Relaxed surfaces of STe2Zn3 (Cc)

Miller indices refer to the conventional cell with roughly a = 7.2 Å, b = 12.4 Å, c = 7.2 Å, beta = 109.5°. A slab's termination, or an adsorbate's site, needn't be the most stable one. Unless it was free, the lattice is the bulk crystal's, which may come from another functional.

A (010) slab (4 S, 8 Te and 12 Zn atoms), relaxed in r2SCAN with the first 8 atoms held:
24
Lattice="7.1752 0 0 2.3796 6.7833 0 0 0 24.8869" pbc="T T F"
Zn 8.249 6.055 11.339
S 3.589 0.001 11.428
Zn 3.598 2.354 11.498
Te 8.359 3.4 11.53
Zn 4.869 6.002 13.357
Te 7.167 0.001 13.523
Te 4.77 3.393 13.63
Zn 7.267 2.61 13.796
Te 8.229 3.368 7.067
Te 5.876 6.675 7.201
Zn 3.256 2.348 7.769
Zn 8.158 5.767 8.001
Zn 7.232 2.398 9.321
S 0.016 0.021 9.494
Te 4.811 3.427 9.465
Zn 4.716 6.09 9.501
Te 3.607 0.031 15.603
S 1.201 3.405 15.735
Zn 8.422 5.79 15.754
Zn 3.485 2.669 15.857
Zn 6.78 2.414 17.11
Zn 4.435 5.568 17.231
S 4.763 3.366 17.667
Te 9.445 6.75 17.985

A (010) slab (4 S, 8 Te and 12 Zn atoms), relaxed in r2SCAN:
24
Lattice="7.1752 0 0 2.3796 6.7833 0 0 0 24.9622" pbc="T T F"
Te 9.485 6.727 7.055
S 4.795 3.423 7.193
Zn 6.773 2.428 7.689
Zn 4.541 5.612 7.755
Zn 3.732 2.656 9.09
Te 1.263 3.445 9.361
Zn 8.574 6.077 9.449
Te 3.665 0.064 9.457
Te 4.828 3.443 11.394
S 0.068 0.04 11.462
Zn 7.247 2.398 11.482
Zn 4.733 6.097 11.657
Zn 8.321 6.097 13.305
S 3.655 0.04 13.5
Zn 3.659 2.398 13.48
Te 1.24 3.443 13.568
Te 0.078 0.064 15.505
Zn 4.987 6.077 15.514
Te 4.851 3.445 15.601
Zn 7.32 2.656 15.872
Zn 8.129 5.612 17.207
Zn 3.185 2.428 17.273
S 1.207 3.423 17.769
Te 5.897 6.727 17.907

A (101) slab (10 S, 20 Te and 30 Zn atoms), relaxed in r2SCAN with the first 12 atoms held:
60
Lattice="11.7178 0 0 0 12.4538 0 0 0 22.8923" pbc="T T F"
Zn 7.298 7.103 11.284
Zn 1.439 11.578 11.284
S 2.927 0.965 11.445
Te 8.784 1.067 11.435
Zn 1.578 2.894 11.447
Zn 7.436 3.333 11.447
Te 2.926 5.16 11.435
S 8.786 5.262 11.445
Te 8.779 9.287 11.44
Te 2.92 9.394 11.44
Zn 1.364 7.262 11.609
Zn 7.222 11.419 11.609
Te 3.02 9.299 7.018
Te 8.879 9.381 7.018
Te 3.005 1.055 7.087
Te 8.864 5.172 7.087
S 8.938 0.979 7.309
S 3.079 5.248 7.309
Zn 7.849 2.909 7.764
Zn 1.99 3.318 7.764
Zn 1.917 7.119 7.788
Zn 7.776 11.561 7.788
Zn 7.588 7.289 7.856
Zn 1.729 11.391 7.856
Zn 10.285 0.882 9.198
Zn 4.426 5.345 9.198
Zn 4.435 9.139 9.246
Zn 10.293 9.541 9.246
Zn 4.197 1.039 9.44
Te 5.836 3.133 9.355
Te 11.695 3.094 9.355
Zn 10.056 5.188 9.44
S 5.857 7.226 9.373
Te 11.654 7.289 9.413
Te 5.795 11.391 9.413
S 11.716 11.455 9.373
Zn 4.338 0.897 13.429
Zn 10.196 5.33 13.429
Te 5.82 3.103 13.518
Te 11.679 3.124 13.518
S 11.657 7.227 13.498
Te 5.842 7.281 13.479
Te 11.701 11.4 13.479
S 5.798 11.454 13.498
Zn 10.29 9.168 13.641
Zn 4.431 9.513 13.641
Zn 10.107 1.017 13.73
Zn 4.248 5.21 13.73
Zn 1.734 7.147 14.951
Zn 7.593 11.534 14.951
Zn 7.809 2.975 15.137
Zn 1.951 3.251 15.137
Zn 7.753 7.269 15.186
Zn 1.894 11.412 15.186
S 8.726 0.957 15.573
S 2.867 5.27 15.573
Te 3.177 1.086 15.809
Te 9.035 5.141 15.809
Te 3.02 9.214 15.861
Te 8.879 9.466 15.861

A (22-1) slab (8 S, 16 Te and 24 Zn atoms), relaxed in r2SCAN with the first 18 atoms held:
48
Lattice="7.1898 0 0 1.2189 13.7049 0 0 0 26.1666" pbc="T T F"
Zn 4.597 13.528 10.956
Zn 7.046 10.12 11.13
Te 4.53 10.907 11.184
Zn 2.208 6.57 11.72
Te 6.946 7.56 11.691
S 2.164 4.221 12.19
Zn 4.318 3.249 12.393
S 4.429 0.886 12.775
Zn 6.65 0.115 12.885
Te 8.057 11.235 13.281
Zn 3.397 10.501 13.516
Te 3.276 7.885 13.776
Zn 5.784 7.155 14.031
Zn 1.044 3.747 14.206
Te 5.718 4.534 14.259
Zn 3.395 0.197 14.796
Te 0.944 1.188 14.767
S 4.57 11.553 15.266
Te 4.251 10.257 6.863
Te 6.848 6.987 7.429
Zn 6.453 9.519 7.793
Te 2.044 3.644 7.911
Zn 1.889 6.176 8.38
Te 4.304 0.066 8.452
Zn 4.228 2.584 8.715
Zn 3.21 9.723 9.092
S 8.108 10.58 9.134
Zn 7.762 12.851 9.214
Zn 5.509 6.579 9.631
S 3.279 7.338 9.778
Zn 1.026 3.245 10.281
Te 5.682 3.996 10.266
Te 0.871 0.626 10.731
Zn 6.797 10.664 15.535
S 6.899 8.252 15.839
Zn 1.982 7.573 16.049
Te 2.083 4.922 16.353
Zn 4.613 4.183 16.582
Te 4.579 1.489 16.814
Zn 3.147 10.789 16.894
Zn 7.099 0.544 17.145
Zn 5.514 7.317 17.403
Te 8.06 11.736 17.638
Zn 7.508 4.055 18.009
Te 3.359 8.534 18.102
Zn 2.557 1.728 18.165
S 5.638 5.234 18.366
S 0.578 1.966 18.961
